Relaxed structures from a DFT study of O on C's site at the C core of the basal 30° Shockley partial in SiC (P63mc)

They can include metastable forms and reference structures, such as a clean host or a free molecule. Learned potentials proposed many of the starting structures, and made any amorphous part.

The defect in the dipole's cell (C447OSi448), relaxed in r2SCAN:
896
Lattice="19.1785 -20.1684 -0.681 18.2296 20.1684 0.7312 0 0 12.3107" pbc="T T T"
C 20.706 -0.31 0.026
Si 20.818 -2.198 0.146
C 15.38 -0.32 0.126
Si 11.847 0.272 0.064
Si 17.132 0.316 0.06
C 17.271 -17.957 0.184
Si 20.836 -17.331 0.182
C 20.886 -15.44 0.238
C 20.897 -5.352 0.249
Si 19.106 -4.728 0.24
C 19.052 -2.833 0.176
C 24.432 -2.798 0.192
Si 15.486 -2.213 0.22
Si 26.209 -2.136 0.2
C 15.553 -15.435 0.283
Si 19.113 -14.808 0.253
C 19.14 -12.913 0.288
C 24.494 -12.917 0.301
Si 15.585 -12.29 0.325
Si 20.924 -12.287 0.286
Si 26.28 -12.292 0.344
C 15.593 -10.406 0.328
C 20.931 -10.396 0.3
Si 17.369 -9.773 0.304
Si 22.713 -9.759 0.319
C 17.362 -7.88 0.29
C 22.706 -7.858 0.316
Si 15.582 -7.263 0.307
Si 20.918 -7.242 0.286
C 15.561 -5.377 0.285
Si 13.781 -4.759 0.326
Si 24.473 -4.693 0.281
C 13.739 -2.863 0.299
Si 10.245 -2.319 0.343
C 13.806 -12.905 0.366
C 10.256 -10.393 0.431
C 26.283 -10.391 0.373
Si 12.036 -9.778 0.38
Si 28.068 -9.761 0.442
C 12.033 -7.897 0.364
Si 10.252 -7.289 0.422
Si 26.284 -7.207 0.388
C 10.249 -5.418 0.427
C 26.281 -5.296 0.358
C 28.066 -7.85 0.472
Si 8.479 -4.786 0.495
Si 29.896 -4.697 0.541
C 8.485 -2.908 0.528
C 31.674 -5.349 0.593
C 29.941 -2.8 0.602
Si 5.003 -2.218 0.64
Si 8.65 0.258 0.557
C 3.224 -2.842 0.657
Si 31.755 -2.191 0.686
C 5.08 -0.323 0.731
C 31.881 -0.297 0.833
Si 3.33 0.316 0.762
Si 35.423 0.321 0.83
Si 30.143 0.344 0.909
C 8.768 2.136 0.871
C 3.426 2.206 0.854
Si 7.014 2.804 0.879
Si 5.293 5.349 0.944
C 30.203 2.242 1.025
Si 33.741 2.845 0.957
C 7.073 4.703 0.969
Si 28.48 2.971 1.144
Si 10.669 5.355 1.092
Si 32.018 5.373 1.07
C 10.677 7.25 1.099
C 12.456 4.735 1.232
C 28.49 4.827 1.166
Si 26.709 5.42 1.245
C 26.708 7.297 1.236
Si 12.467 7.859 1.195
Si 28.487 7.902 1.176
C 12.464 9.759 1.211
Si 24.926 10.399 1.23
C 24.929 12.281 1.225
Si 12.473 12.925 1.244
C 24.997 2.253 1.321
Si 12.241 2.863 1.321
C 23.181 4.753 1.329
Si 16.068 5.348 1.336
C 16.048 7.245 1.285
C 21.383 7.265 1.315
Si 17.824 7.875 1.308
Si 23.153 7.897 1.289
C 17.816 9.765 1.293
C 23.149 9.777 1.268
Si 14.248 10.392 1.259
Si 19.596 10.399 1.293
C 14.254 12.293 1.279
C 19.604 12.293 1.298
Si 17.828 12.916 1.306
Si 23.159 12.91 1.269
C 17.854 14.806 1.335
C 23.176 14.794 1.298
Si 16.082 15.439 1.334
Si 21.412 15.433 1.332
Si 25.073 0.353 1.443
C 19.697 2.216 1.441
Si 17.904 2.837 1.445
Si 23.222 2.865 1.38
C 17.858 4.726 1.369
Si 21.402 5.373 1.351
C 16.134 17.335 1.394
Si 17.925 17.965 1.409
C 23.342 -0.296 1.535
Si 19.803 0.321 1.55
C 14.206 2.211 1.476
C 18.006 19.86 1.485
C 18.055 -0.322 1.595
Si 14.415 0.319 1.636
C 19.933 -17.958 1.708
Si 18.168 -17.329 1.731
C 21.73 -2.821 1.706
Si 18.149 -2.21 1.703
Si 23.501 -2.18 1.697
C 12.633 -0.351 1.741
C 18.216 -15.439 1.787
Si 16.447 -14.806 1.821
Si 21.792 -14.813 1.787
C 21.817 -12.914 1.822
Si 18.252 -12.29 1.832
Si 23.603 -12.289 1.842
C 18.26 -10.402 1.84
Si 20.038 -9.767 1.837
C 20.031 -7.871 1.827
Si 18.248 -7.253 1.822
C 18.225 -5.365 1.79
C 23.582 -5.332 1.822
Si 16.441 -4.741 1.806
Si 21.782 -4.716 1.782
C 16.393 -2.848 1.752
C 27.207 -2.719 1.818
Si 12.82 -2.245 1.828
C 16.471 -12.914 1.854
Si 12.924 -12.278 1.916
C 12.928 -10.401 1.91
C 23.608 -10.392 1.864
Si 14.703 -9.775 1.87
Si 25.391 -9.753 1.907
C 14.695 -7.884 1.854
C 25.387 -7.842 1.917
Si 12.913 -7.272 1.891
Si 23.597 -7.227 1.86
C 12.894 -5.387 1.878
Si 27.191 -4.652 1.903
Si 9.364 -9.777 1.978
C 9.362 -7.901 1.967
Si 7.59 -7.277 2.024
Si 28.965 -7.221 2.03
C 7.6 -5.401 2.045
C 28.976 -5.315 2.049
Si 11.113 -4.767 1.951
C 11.064 -2.843 1.958
Si 5.842 -4.747 2.101
Si 7.675 -2.253 2.108
Si 29.053 -2.158 2.143
Si 32.582 -4.721 2.156
C 5.884 -2.851 2.154
C 32.634 -2.824 2.224
Si 2.352 -2.206 2.206
C 7.848 -0.36 2.174
Si 34.433 -2.201 2.261
C 2.425 -0.311 2.279
Si 0.671 0.32 2.305
Si 6.039 0.294 2.257
Si 27.636 0.55 2.35
C 34.523 -0.306 2.358
Si 32.764 0.329 2.398
C 6.134 2.182 2.409
Si 4.349 2.824 2.409
Si 9.793 2.831 2.358
C 29.275 -0.292 2.454
C 32.846 2.219 2.492
C 4.393 4.718 2.471
Si 7.978 5.345 2.535
Si 31.093 2.861 2.565
C 9.747 4.727 2.585
C 31.125 4.749 2.615
C 7.99 7.25 2.568
Si 9.783 7.859 2.639
C 27.62 2.369 2.707
Si 29.37 5.417 2.697
C 29.376 7.294 2.706
C 9.784 9.763 2.673
Si 11.568 10.395 2.74
Si 25.851 2.918 2.829
C 25.826 4.791 2.803
Si 13.381 5.307 2.784
C 13.367 7.218 2.754
C 24.042 7.282 2.825
Si 15.148 7.86 2.81
Si 25.817 7.903 2.781
C 15.141 9.755 2.805
C 20.485 9.771 2.831
C 25.814 9.776 2.761
Si 16.923 10.392 2.829
Si 22.261 10.403 2.811
C 11.569 12.302 2.768
C 16.931 12.29 2.84
C 22.268 12.292 2.811
Si 15.153 12.916 2.828
Si 20.496 12.916 2.838
C 22.353 2.23 2.938
C 15.181 4.707 2.876
C 20.524 4.736 2.902
Si 18.742 5.36 2.898
Si 24.053 5.397 2.851
C 18.719 7.254 2.854
Si 20.492 7.884 2.85
C 15.179 14.808 2.858
C 20.519 14.803 2.866
Si 18.751 15.437 2.883
C 18.798 17.331 2.938
C 26.055 -0.246 2.995
C 17.02 2.203 2.989
Si 15.208 2.817 2.972
Si 20.573 2.847 2.963
C 20.698 -0.311 3.106
Si 17.144 0.309 3.107
Si 22.445 0.336 3.055
Si 20.814 -2.198 3.225
C 15.397 -0.337 3.158
C 17.271 -17.957 3.261
Si 20.84 -17.332 3.257
C 20.889 -15.442 3.316
Si 19.114 -14.809 3.331
C 20.896 -5.352 3.328
Si 19.105 -4.729 3.318
C 19.05 -2.834 3.254
C 24.448 -2.785 3.268
Si 15.489 -2.228 3.278
Si 26.237 -2.116 3.284
C 15.553 -15.435 3.36
C 13.806 -12.906 3.443
C 19.141 -12.914 3.365
C 24.497 -12.92 3.381
Si 15.585 -12.29 3.401
Si 20.925 -12.289 3.363
Si 26.283 -12.296 3.425
C 15.593 -10.406 3.402
C 20.931 -10.397 3.378
Si 17.37 -9.774 3.381
Si 22.713 -9.761 3.397
C 12.034 -7.897 3.441
C 17.363 -7.882 3.366
C 22.705 -7.86 3.395
Si 15.584 -7.266 3.384
Si 20.918 -7.243 3.364
C 15.565 -5.382 3.358
C 26.283 -5.296 3.434
Si 13.785 -4.77 3.396
Si 24.479 -4.687 3.358
C 13.743 -2.881 3.352
Si 11.896 0.115 3.436
O 12.051 1.769 3.395
C 10.256 -10.392 3.509
C 26.284 -10.394 3.456
Si 12.037 -9.779 3.456
Si 28.068 -9.763 3.522
C 28.066 -7.851 3.55
Si 10.253 -7.293 3.491
Si 26.284 -7.207 3.466
C 10.25 -5.423 3.499
Si 8.479 -4.792 3.585
Si 29.894 -4.698 3.623
C 8.483 -2.916 3.64
Si 10.241 -2.333 3.609
C 31.673 -5.35 3.671
C 3.226 -2.841 3.728
C 29.937 -2.802 3.692
Si 5.007 -2.216 3.708
Si 31.749 -2.186 3.771
C 5.094 -0.321 3.771
Si 3.337 0.314 3.817
Si 8.651 0.283 3.799
C 31.861 -0.293 3.929
Si 35.425 0.321 3.908
C 3.434 2.204 3.928
Si 30.103 0.352 4.004
C 8.928 2.163 3.963
Si 7.091 2.812 3.963
Si 33.741 2.845 4.034
Si 5.301 5.345 4.027
C 30.205 2.24 4.109
C 7.086 4.703 4.051
Si 32.019 5.373 4.147
C 10.259 -0.518 4.181
Si 28.474 2.927 4.231
C 28.485 4.802 4.247
Si 10.689 5.281 4.164
C 10.693 7.203 4.182
C 12.493 4.598 4.301
Si 26.711 5.414 4.323
C 26.708 7.294 4.313
Si 12.469 7.848 4.271
Si 28.486 7.905 4.254
C 12.463 9.75 4.287
C 23.149 9.777 4.345
Si 14.247 10.387 4.336
Si 24.926 10.4 4.307
C 24.93 12.282 4.301
Si 12.472 12.923 4.322
Si 23.16 12.911 4.345
C 24.997 2.262 4.394
C 17.861 4.721 4.446
C 23.18 4.754 4.406
Si 16.073 5.343 4.412
Si 21.402 5.373 4.427
C 16.05 7.24 4.362
C 21.382 7.265 4.392
Si 17.825 7.874 4.385
Si 23.152 7.897 4.366
C 17.816 9.764 4.371
Si 19.595 10.399 4.371
C 14.253 12.289 4.356
C 19.603 12.293 4.376
Si 17.827 12.914 4.384
C 17.854 14.805 4.413
C 23.178 14.795 4.37
Si 16.083 15.438 4.412
Si 21.413 15.434 4.407
Si 25.112 0.37 4.503
C 19.701 2.214 4.517
Si 17.912 2.831 4.52
Si 23.222 2.866 4.454
C 16.135 17.334 4.472
Si 17.925 17.964 4.487
C 23.362 -0.288 4.595
Si 19.797 0.319 4.628
C 14.45 2.169 4.584
Si 12.68 2.719 4.596
C 18.006 19.86 4.563
C 18.041 -0.322 4.675
Si 14.578 0.267 4.722
C 19.936 -17.96 4.783
Si 18.169 -17.33 4.808
C 16.383 -2.847 4.831
C 21.734 -2.818 4.78
Si 18.144 -2.211 4.781
Si 23.506 -2.172 4.769
C 18.216 -15.44 4.865
Si 16.447 -14.807 4.899
Si 21.791 -14.811 4.864
C 16.471 -12.914 4.932
C 21.817 -12.913 4.9
Si 18.252 -12.291 4.91
Si 23.605 -12.291 4.92
C 18.259 -10.403 4.918
C 23.608 -10.393 4.942
Si 14.708 -9.781 4.948
Si 20.038 -9.768 4.915
C 14.708 -7.899 4.932
C 20.03 -7.872 4.904
Si 18.247 -7.254 4.9
Si 23.597 -7.227 4.936
C 18.224 -5.366 4.868
C 23.583 -5.332 4.896
Si 16.438 -4.743 4.884
Si 21.784 -4.715 4.858
C 27.198 -2.729 4.899
Si 12.9 -2.316 4.932
C 12.909 -0.452 4.853
Si 12.924 -12.277 4.993
C 12.929 -10.4 4.988
Si 25.392 -9.754 4.985
C 9.365 -7.894 5.046
C 25.387 -7.842 4.994
Si 12.932 -7.294 4.969
C 12.932 -5.428 4.959
Si 11.156 -4.852 5.029
Si 27.189 -4.655 4.982
C 11.176 -3.026 5.037
Si 9.365 -9.774 5.057
Si 7.589 -7.279 5.103
Si 28.965 -7.223 5.107
C 7.593 -5.405 5.125
C 28.974 -5.32 5.127
Si 5.833 -4.752 5.179
Si 32.584 -4.723 5.232
C 5.854 -2.862 5.232
Si 7.615 -2.241 5.186
Si 29.023 -2.147 5.222
C 32.638 -2.828 5.299
Si 2.359 -2.207 5.282
Si 34.435 -2.201 5.337
C 7.646 -0.339 5.256
Si 5.952 0.311 5.338
C 2.444 -0.311 5.353
C 34.529 -0.306 5.433
Si 0.679 0.318 5.381
C 29.161 -0.261 5.515
Si 32.775 0.331 5.466
C 6.135 2.196 5.475
Si 4.352 2.834 5.479
C 4.391 4.722 5.548
C 32.849 2.22 5.569
Si 9.836 2.74 5.634
Si 31.097 2.863 5.639
Si 8.007 5.312 5.613
C 8.009 7.225 5.646
C 9.804 4.651 5.68
C 31.127 4.751 5.691
Si 9.794 7.846 5.714
C 9.787 9.755 5.747
C 27.59 2.373 5.781
Si 29.371 5.42 5.766
C 13.369 7.209 5.824
C 29.377 7.295 5.781
C 25.815 9.778 5.839
Si 11.569 10.391 5.816
C 11.569 12.3 5.845
C 10.262 -0.527 5.915
Si 25.836 2.929 5.904
C 25.82 4.798 5.882
Si 13.394 5.302 5.873
Si 24.049 5.4 5.929
C 18.719 7.254 5.932
C 24.04 7.284 5.903
Si 15.151 7.857 5.886
Si 20.492 7.884 5.928
Si 25.816 7.903 5.858
C 15.14 9.753 5.882
C 20.485 9.771 5.909
Si 16.923 10.391 5.906
Si 22.262 10.403 5.888
C 16.931 12.289 5.918
C 22.269 12.293 5.888
Si 15.153 12.914 5.905
Si 20.497 12.917 5.915
C 15.18 14.806 5.935
C 20.521 14.804 5.942
C 11.67 2.132 6.024
C 22.359 2.23 6.015
Si 20.578 2.846 6.041
C 15.197 4.708 5.963
C 20.526 4.735 5.979
Si 18.744 5.359 5.977
Si 18.752 15.437 5.96
C 18.802 17.332 6.015
C 25.947 -0.284 6.051
Si 22.457 0.336 6.123
Si 27.59 0.554 6.143
C 17.071 2.201 6.095
Si 15.292 2.82 6.09
C 20.708 -0.31 6.18
Si 17.166 0.306 6.22
C 17.27 -17.957 6.338
Si 20.84 -17.332 6.333
C 19.052 -2.834 6.33
C 24.431 -2.797 6.347
Si 20.818 -2.198 6.301
C 15.424 -0.345 6.292
Si 11.89 0.234 6.261
C 15.552 -15.435 6.438
C 20.888 -15.442 6.392
Si 19.114 -14.809 6.408
C 19.141 -12.914 6.443
Si 20.925 -12.289 6.441
C 17.365 -7.883 6.445
Si 20.919 -7.243 6.441
C 15.57 -5.386 6.442
C 20.897 -5.352 6.404
Si 19.106 -4.729 6.395
Si 24.473 -4.694 6.436
Si 15.504 -2.234 6.38
Si 26.209 -2.136 6.355
C 13.806 -12.906 6.521
C 24.501 -12.924 6.458
Si 15.585 -12.291 6.481
C 15.593 -10.407 6.483
C 20.931 -10.397 6.455
C 26.286 -10.4 6.53
Si 12.036 -9.779 6.536
Si 17.37 -9.775 6.459
Si 22.713 -9.76 6.474
C 12.033 -7.898 6.52
C 22.706 -7.859 6.471
Si 15.586 -7.269 6.462
Si 26.284 -7.208 6.544
C 26.281 -5.296 6.514
Si 13.79 -4.778 6.49
C 13.761 -2.896 6.473
Si 10.257 -2.33 6.504
C 10.256 -10.393 6.586
Si 28.07 -9.766 6.596
C 28.066 -7.853 6.626
Si 10.253 -7.292 6.58
C 10.25 -5.421 6.586
C 31.674 -5.35 6.748
Si 8.48 -4.786 6.651
Si 29.896 -4.697 6.696
C 8.49 -2.906 6.684
Si 8.678 0.249 6.725
C 3.225 -2.842 6.81
C 29.941 -2.8 6.757
Si 5.005 -2.217 6.792
Si 31.755 -2.191 6.841
C 5.087 -0.322 6.876
Si 3.334 0.315 6.911
C 31.881 -0.297 6.988
Si 35.423 0.321 6.984
C 3.435 2.205 7
Si 30.143 0.345 7.064
C 8.859 2.116 7.087
Si 7.061 2.79 7.053
Si 33.74 2.845 7.112
C 7.093 4.688 7.127
Si 5.305 5.34 7.102
C 30.202 2.242 7.18
Si 32.017 5.373 7.225
Si 7.111 7.864 7.181
Si 28.48 2.971 7.299
C 28.49 4.827 7.321
Si 10.7 5.296 7.258
C 10.689 7.211 7.265
Si 28.487 7.902 7.331
C 12.501 4.679 7.412
Si 26.709 5.42 7.4
C 16.051 7.247 7.442
C 26.707 7.297 7.391
Si 12.471 7.847 7.35
Si 23.152 7.897 7.444
C 12.465 9.75 7.363
C 17.817 9.765 7.448
C 23.149 9.777 7.423
Si 14.248 10.388 7.414
Si 19.596 10.4 7.448
Si 24.926 10.399 7.385
C 14.253 12.29 7.434
C 24.929 12.28 7.38
Si 12.473 12.924 7.398
Si 23.159 12.91 7.424
C 24.996 2.253 7.477
Si 12.539 2.782 7.549
Si 23.221 2.865 7.536
C 17.867 4.726 7.528
C 23.18 4.753 7.485
Si 16.079 5.352 7.497
Si 21.401 5.372 7.507
C 21.382 7.264 7.47
Si 17.827 7.876 7.464
C 19.604 12.293 7.453
Si 17.828 12.915 7.461
C 17.854 14.805 7.489
C 23.177 14.794 7.451
Si 16.082 15.439 7.489
Si 21.413 15.433 7.486
C 16.134 17.334 7.549
Si 25.073 0.353 7.598
C 14.358 2.184 7.615
C 19.717 2.215 7.604
Si 17.936 2.837 7.612
Si 17.925 17.964 7.564
C 18.005 19.86 7.638
C 23.342 -0.295 7.692
Si 19.814 0.32 7.711
C 18.07 -0.324 7.76
Si 14.467 0.292 7.794
C 19.932 -17.958 7.858
Si 18.168 -17.329 7.884
C 18.215 -15.44 7.942
Si 21.791 -14.813 7.94
C 18.229 -5.367 7.947
Si 21.782 -4.716 7.937
C 16.402 -2.853 7.915
C 21.729 -2.82 7.862
Si 18.156 -2.212 7.863
Si 23.501 -2.179 7.852
C 12.679 -0.367 7.894
Si 16.446 -14.806 7.976
C 16.471 -12.914 8.01
C 21.818 -12.914 7.976
Si 18.251 -12.291 7.987
Si 23.605 -12.29 7.995
C 18.26 -10.403 7.996
C 23.608 -10.393 8.017
Si 14.703 -9.775 8.026
Si 20.038 -9.767 7.992
C 14.696 -7.885 8.01
C 20.032 -7.872 7.982
Si 12.914 -7.275 8.049
Si 18.25 -7.255 7.978
Si 23.597 -7.227 8.015
C 12.895 -5.391 8.04
C 23.582 -5.332 7.977
Si 16.446 -4.745 7.964
C 27.207 -2.718 7.973
Si 12.837 -2.25 7.991
Si 12.924 -12.278 8.072
C 12.928 -10.401 8.066
Si 9.364 -9.777 8.134
Si 25.392 -9.755 8.06
C 9.362 -7.902 8.123
C 25.387 -7.844 8.071
Si 11.116 -4.767 8.108
Si 27.191 -4.651 8.058
C 11.073 -2.841 8.118
Si 7.59 -7.277 8.179
Si 28.965 -7.221 8.183
C 7.599 -5.401 8.2
C 28.976 -5.315 8.203
Si 5.84 -4.748 8.256
Si 32.582 -4.721 8.311
C 5.879 -2.854 8.308
Si 7.668 -2.258 8.263
Si 29.053 -2.158 8.298
C 7.83 -0.366 8.327
C 32.634 -2.824 8.379
Si 2.351 -2.207 8.359
Si 34.433 -2.2 8.416
C 2.424 -0.311 8.429
Si 6.028 0.29 8.408
C 34.523 -0.306 8.513
Si 0.67 0.32 8.457
Si 27.636 0.55 8.505
C 29.275 -0.292 8.609
Si 32.764 0.329 8.553
C 6.124 2.178 8.559
C 32.846 2.219 8.647
Si 4.343 2.823 8.558
C 4.393 4.716 8.624
Si 9.781 2.728 8.728
Si 31.093 2.861 8.72
Si 7.999 5.313 8.692
C 8.006 7.226 8.725
C 9.79 4.648 8.756
C 31.125 4.749 8.77
Si 9.79 7.854 8.793
C 9.785 9.759 8.824
C 27.619 2.369 8.863
Si 29.37 5.417 8.852
C 13.375 7.234 8.908
C 29.376 7.294 8.862
Si 25.816 7.902 8.936
C 25.814 9.776 8.917
Si 11.568 10.394 8.893
C 11.569 12.302 8.922
Si 25.851 2.918 8.985
C 15.191 4.714 9.035
C 25.826 4.791 8.958
Si 13.396 5.333 8.952
Si 24.053 5.397 9.007
C 18.719 7.256 9.012
C 24.042 7.282 8.981
Si 15.153 7.868 8.967
Si 20.492 7.885 9.006
C 15.143 9.76 8.961
C 20.485 9.771 8.987
Si 16.925 10.395 8.984
Si 22.262 10.403 8.966
C 16.932 12.292 8.995
C 22.268 12.292 8.965
Si 15.153 12.916 8.982
Si 20.496 12.916 8.992
C 15.179 14.808 9.013
C 20.518 14.803 9.02
Si 18.751 15.437 9.037
C 11.604 2.132 9.052
C 22.356 2.231 9.099
Si 15.244 2.824 9.139
Si 20.577 2.849 9.128
C 20.525 4.737 9.061
Si 18.743 5.362 9.06
C 18.798 17.331 9.092
C 26.055 -0.246 9.151
Si 22.447 0.336 9.215
C 17.041 2.205 9.155
C 15.409 -0.338 9.323
C 20.701 -0.31 9.268
Si 17.154 0.31 9.272
C 17.272 -17.957 9.416
Si 20.833 -17.331 9.409
C 19.052 -2.833 9.415
C 24.448 -2.785 9.423
Si 15.495 -2.226 9.44
Si 20.816 -2.198 9.384
Si 26.237 -2.116 9.439
C 15.553 -15.435 9.515
C 20.885 -15.44 9.469
Si 19.112 -14.808 9.485
C 19.14 -12.913 9.52
C 24.496 -12.918 9.535
Si 20.924 -12.288 9.518
C 20.931 -10.396 9.532
Si 17.369 -9.774 9.536
C 17.363 -7.881 9.521
C 22.705 -7.859 9.549
Si 15.584 -7.265 9.54
Si 20.918 -7.243 9.52
C 15.565 -5.38 9.516
C 20.897 -5.352 9.484
Si 19.106 -4.729 9.476
Si 24.479 -4.687 9.513
C 13.747 -2.874 9.515
Si 11.796 0.255 9.478
C 13.806 -12.906 9.599
Si 15.585 -12.29 9.557
Si 26.285 -12.3 9.577
C 15.593 -10.406 9.558
C 26.285 -10.396 9.607
Si 12.036 -9.779 9.612
Si 22.712 -9.76 9.551
C 12.033 -7.898 9.598
Si 10.253 -7.291 9.647
Si 26.284 -7.206 9.619
C 26.283 -5.295 9.589
Si 13.785 -4.765 9.556
C 10.256 -10.392 9.665
Si 28.068 -9.759 9.672
C 28.066 -7.849 9.703
C 10.248 -5.42 9.655
Si 8.477 -4.791 9.739
C 31.673 -5.349 9.826
Si 29.894 -4.698 9.778
C 8.476 -2.917 9.795
C 29.937 -2.802 9.847
Si 10.231 -2.318 9.759
C 3.222 -2.842 9.882
Si 5.001 -2.219 9.862
Si 31.75 -2.186 9.926
C 5.081 -0.324 9.923
Si 3.328 0.315 9.97
Si 8.591 0.262 9.97
C 31.862 -0.293 10.084
Si 35.426 0.322 10.063
C 3.421 2.205 10.076
Si 7.019 2.808 10.135
Si 30.103 0.352 10.159
C 8.79 2.141 10.173
Si 33.741 2.845 10.189
C 7.075 4.701 10.205
Si 5.294 5.349 10.18
C 10.216 -0.505 10.319
C 30.205 2.24 10.264
Si 10.693 5.305 10.33
Si 32.019 5.373 10.302
C 10.687 7.221 10.34
Si 28.474 2.927 10.386
C 28.486 4.802 10.403
Si 12.47 7.86 10.428
Si 28.486 7.904 10.409
C 12.463 9.759 10.442
C 12.496 4.693 10.474
Si 26.711 5.414 10.478
C 16.049 7.246 10.52
C 21.383 7.266 10.548
C 26.708 7.294 10.468
Si 17.826 7.877 10.542
Si 23.153 7.897 10.521
C 17.817 9.766 10.526
C 23.149 9.777 10.501
Si 14.248 10.392 10.492
Si 19.596 10.4 10.526
Si 24.926 10.4 10.462
C 14.253 12.293 10.512
C 19.604 12.293 10.531
C 24.929 12.282 10.456
Si 12.472 12.925 10.476
Si 17.828 12.916 10.539
Si 23.159 12.91 10.5
C 23.175 14.794 10.525
C 24.998 2.262 10.551
Si 12.529 2.798 10.568
Si 23.224 2.867 10.612
C 17.857 4.726 10.607
C 23.181 4.755 10.562
Si 16.069 5.348 10.575
Si 21.403 5.374 10.585
C 17.854 14.806 10.568
Si 16.083 15.439 10.567
Si 21.411 15.433 10.562
C 16.135 17.334 10.627
Si 17.926 17.965 10.642
Si 25.113 0.371 10.659
C 14.344 2.192 10.673
C 19.694 2.216 10.683
Si 17.899 2.836 10.691
C 18.007 19.86 10.718
C 18.038 -0.317 10.839
C 23.364 -0.287 10.753
Si 14.532 0.3 10.85
Si 19.794 0.321 10.79
C 19.935 -17.959 10.94
C 21.735 -2.818 10.937
Si 18.143 -2.207 10.941
Si 23.507 -2.172 10.925
C 12.845 -0.369 10.94
Si 18.169 -17.33 10.963
C 18.216 -15.44 11.02
Si 21.785 -14.807 11.018
C 18.222 -5.364 11.025
Si 16.436 -4.738 11.042
Si 21.785 -4.714 11.014
C 16.382 -2.841 10.992
Si 16.446 -14.806 11.054
C 16.47 -12.913 11.088
C 21.813 -12.91 11.054
Si 12.924 -12.277 11.148
Si 18.251 -12.29 11.065
Si 23.601 -12.287 11.073
C 12.929 -10.4 11.144
C 18.259 -10.402 11.073
C 23.608 -10.39 11.095
Si 14.707 -9.78 11.104
Si 20.038 -9.767 11.07
Si 25.391 -9.751 11.137
C 14.706 -7.896 11.087
C 20.029 -7.87 11.06
C 25.387 -7.841 11.148
Si 12.93 -7.29 11.125
Si 18.246 -7.253 11.055
Si 23.597 -7.226 11.091
C 12.927 -5.422 11.113
C 23.583 -5.331 11.052
Si 27.189 -4.655 11.137
C 27.198 -2.729 11.054
Si 12.873 -2.263 11.058
Si 9.365 -9.773 11.212
C 9.364 -7.894 11.201
Si 11.154 -4.84 11.181
C 11.166 -3.01 11.185
Si 7.588 -7.278 11.258
Si 28.965 -7.222 11.262
C 7.59 -5.405 11.28
C 28.973 -5.319 11.282
Si 5.829 -4.754 11.334
Si 7.601 -2.249 11.344
Si 32.584 -4.722 11.388
C 5.844 -2.868 11.387
Si 2.358 -2.207 11.439
Si 29.023 -2.146 11.377
C 7.607 -0.356 11.423
C 32.638 -2.827 11.455
Si 34.436 -2.201 11.492
C 2.442 -0.311 11.51
Si 0.678 0.319 11.537
Si 5.922 0.309 11.497
C 34.53 -0.306 11.588
Si 32.776 0.331 11.622
C 6.075 2.196 11.633
Si 4.319 2.837 11.635
C 29.162 -0.261 11.67
C 32.85 2.22 11.724
C 4.38 4.727 11.701
Si 9.756 2.744 11.753
Si 31.097 2.863 11.795
C 9.781 4.666 11.827
C 31.127 4.751 11.847
Si 7.99 5.323 11.766
C 8.001 7.235 11.802
C 27.591 2.373 11.936
Si 29.372 5.419 11.921
C 29.377 7.295 11.936
Si 9.784 7.869 11.865
C 9.783 9.769 11.9
C 11.586 2.143 12.031
C 25.821 4.798 12.038
Si 13.379 5.339 12.025
C 13.37 7.24 11.982
Si 15.15 7.869 12.043
Si 25.817 7.904 12.013
C 15.143 9.761 12.038
C 25.815 9.779 11.994
Si 11.568 10.398 11.972
Si 22.262 10.404 12.044
C 11.569 12.304 12.001
C 22.269 12.293 12.044
C 10.232 -0.517 12.056
Si 25.837 2.929 12.06
C 15.17 4.717 12.117
C 20.525 4.737 12.136
Si 18.742 5.361 12.134
Si 24.05 5.401 12.084
C 18.719 7.256 12.088
C 24.041 7.285 12.058
Si 20.492 7.885 12.084
C 20.485 9.772 12.065
Si 16.925 10.395 12.062
C 16.932 12.292 12.073
Si 15.154 12.916 12.061
Si 20.496 12.917 12.07
C 15.18 14.808 12.091
C 20.52 14.804 12.099
Si 18.752 15.438 12.116
C 25.948 -0.284 12.207
C 16.997 2.21 12.245
C 22.357 2.231 12.172
Si 15.171 2.827 12.234
Si 20.574 2.848 12.2
C 18.801 17.333 12.171
Si 22.456 0.337 12.28
Si 27.591 0.554 12.299
